Relaxed crystal structures

NaLuSi2O6 (C2/c), relaxed in r2SCAN:
{"group": "C2/c", "cell": {"a": 10.068, "b": 9.385, "c": 5.402, "beta": 107.2}, "sites": [["Na", "4e", 0, 0.3073, 0.25], ["Lu", "4e", 0, 0.8901, 0.25], ["Si", "8f", 0.2914, 0.0844, 0.2568], ["O", "8f", 0.1225, 0.0793, 0.158], ["O", "8f", 0.3598, 0.2385, 0.3194], ["O", "8f", 0.3479, 0.0077, 0.0303]]}

LiLuSi2O6 (C2/c), relaxed in r2SCAN:
{"group": "C2/c", "cell": {"a": 9.918, "b": 9.324, "c": 5.431, "beta": 110.78}, "sites": [["Li", "4e", 0, 0.2404, 0.25], ["Lu", "4e", 0, 0.8872, 0.25], ["Si", "8f", 0.3019, 0.0832, 0.2915], ["O", "8f", 0.1251, 0.0831, 0.1712], ["O", "8f", 0.3759, 0.2373, 0.3717], ["O", "8f", 0.3519, 0.0161, 0.0573]]}

Li2LuAlO4 (I-42m), relaxed in r2SCAN:
{"group": "I-42m", "cell": {"a": 4.962, "c": 6.545}, "sites": [["Li", "4d", 0, 0.5, 0.25], ["Lu", "2b", 0, 0, 0.5], ["Al", "2a", 0, 0, 0], ["O", "8i", 0.2162, 0.2162, 0.1397]]}

LiLuSiO4 (I-4), relaxed in r2SCAN:
{"group": "I-4", "cell": {"a": 4.938, "c": 6.013}, "sites": [["Li", "2c", 0, 0.5, 0.25], ["Lu", "2b", 0, 0, 0.5], ["Si", "2a", 0, 0, 0], ["O", "8g", 0.1855, 0.2004, 0.1525]]}
